Relaxed structures: In0.6875Al0.25Ga0.0625As0.5P0.5/In0.4375Al0.5625As on InP(001)

Each layer is strained to the substrate's lattice, and an alloy is one quasirandom cell.

Bulk In0.6875Al0.25Ga0.0625As0.5P0.5, strained in its (001) plane (4 Al, 8 As, 1 Ga, 11 In and 8 P atoms), relaxed in r2SCAN+rVV10:
32
Lattice="8.3226 0 0 0 8.3226 0 0 0 11.6005" pbc="T T T"
In 8.246 0.025 0.654
In 8.219 4.148 0.702
Al 4.262 4.195 0.746
In 4.217 8.293 0.707
As 2.165 4.17 2.028
As 2.063 8.314 2.147
P 6.152 4.18 2.239
As 6.238 8.312 2.364
In 2.118 2.121 3.62
Al 6.209 2.17 3.582
Al 6.256 6.157 3.638
In 2.062 6.199 3.675
As 8.213 2.107 4.98
P 8.195 6.209 5.014
As 4.275 2.197 5.097
As 4.281 6.129 5.124
In 4.251 0.016 6.546
In 8.281 4.184 6.549
In 8.217 8.294 6.498
Ga 4.216 4.147 6.598
P 2.175 4.17 7.866
P 6.16 4.07 7.999
As 2.069 8.302 7.972
P 6.242 0.09 8.112
Al 6.255 2.114 9.384
In 2.075 2.155 9.427
In 6.215 6.206 9.419
In 2.126 6.155 9.469
P 8.197 2.115 10.759
P 8.304 6.221 10.847
As 4.292 2.192 10.882
P 4.201 6.126 10.964

A superlattice of the two layers (21 Al, 38 As, 1 Ga, 26 In and 10 P atoms), relaxed in r2SCAN:
96
Lattice="8.3226 0 0 0 8.3226 0 0 0 34.8054" pbc="T T T"
Al 4.262 4.193 0.746
In 8.232 4.187 0.677
In 4.225 8.282 0.716
In 8.246 8.297 0.694
As 2.166 4.189 2.03
P 6.162 4.194 2.23
As 2.075 8.295 2.165
As 6.232 8.299 2.388
In 2.117 2.123 3.611
Al 6.215 2.176 3.58
In 2.073 6.196 3.705
Al 6.256 6.152 3.659
As 8.216 2.109 4.982
P 8.197 6.208 5.029
As 4.276 2.2 5.095
As 4.288 6.127 5.149
In 8.218 8.297 6.509
In 4.254 0.023 6.56
Ga 4.217 4.142 6.611
In 8.283 4.181 6.56
P 2.176 4.169 7.878
P 6.163 4.068 8.01
As 2.069 8.303 7.99
P 6.247 0.091 8.129
Al 6.259 2.118 9.398
In 2.074 2.158 9.443
In 6.219 6.202 9.438
In 2.123 6.15 9.488
P 8.196 2.13 10.777
As 4.294 2.198 10.888
P 8.303 6.208 10.879
P 4.201 6.121 10.981
In 8.246 0.033 12.254
In 4.216 8.299 12.308
In 8.214 4.141 12.358
Al 4.261 4.189 12.366
As 2.062 0.009 13.741
As 2.181 4.154 13.669
P 6.125 4.168 13.89
As 6.24 0 13.955
Al 6.185 2.141 15.229
Al 6.239 6.187 15.239
In 2.142 2.102 15.266
In 2.078 6.221 15.263
As 8.214 2.109 16.597
P 8.2 6.211 16.569
As 4.277 2.079 16.809
As 4.279 6.246 16.752
Al 4.206 4.184 18.129
In 8.258 4.213 18.132
In 8.247 8.269 18.074
Al 4.215 8.3 18.155
As 2.178 4.26 19.502
As 2.15 8.226 19.505
As 6.12 4.169 19.661
As 6.152 8.318 19.678
In 2.116 2.09 20.985
Al 6.198 2.096 21.011
Al 2.121 6.233 20.958
Al 6.194 6.23 21.013
As 0.007 6.145 22.279
As 8.216 2.178 22.4
As 4.146 6.246 22.408
As 4.264 2.078 22.519
Al 4.18 4.193 23.811
Al 8.289 4.198 23.803
Al 4.184 8.292 23.815
In 8.285 8.287 23.816
As 2.083 4.164 25.11
As 2.186 0.003 25.202
As 6.225 4.275 25.218
As 6.12 8.216 25.31
In 2.142 2.106 26.738
In 6.187 2.103 26.737
In 2.139 6.221 26.738
Al 6.193 6.225 26.737
As 8.221 6.251 28.1
As 0.006 2.069 28.216
As 4.276 6.224 28.299
As 4.162 2.093 28.417
Al 4.192 4.192 29.726
In 8.29 4.196 29.703
Al 4.189 8.287 29.708
In 8.295 8.283 29.745
As 2.176 4.278 31.122
As 6.145 4.16 31.217
As 2.202 8.208 31.161
As 6.117 8.321 31.241
In 2.15 2.101 32.598
Al 6.189 2.093 32.582
Al 2.141 6.22 32.613
Al 6.199 6.228 32.571
As 8.214 2.075 33.945
As 8.306 6.247 33.857
As 4.199 6.13 34.017
As 4.294 2.183 34.127
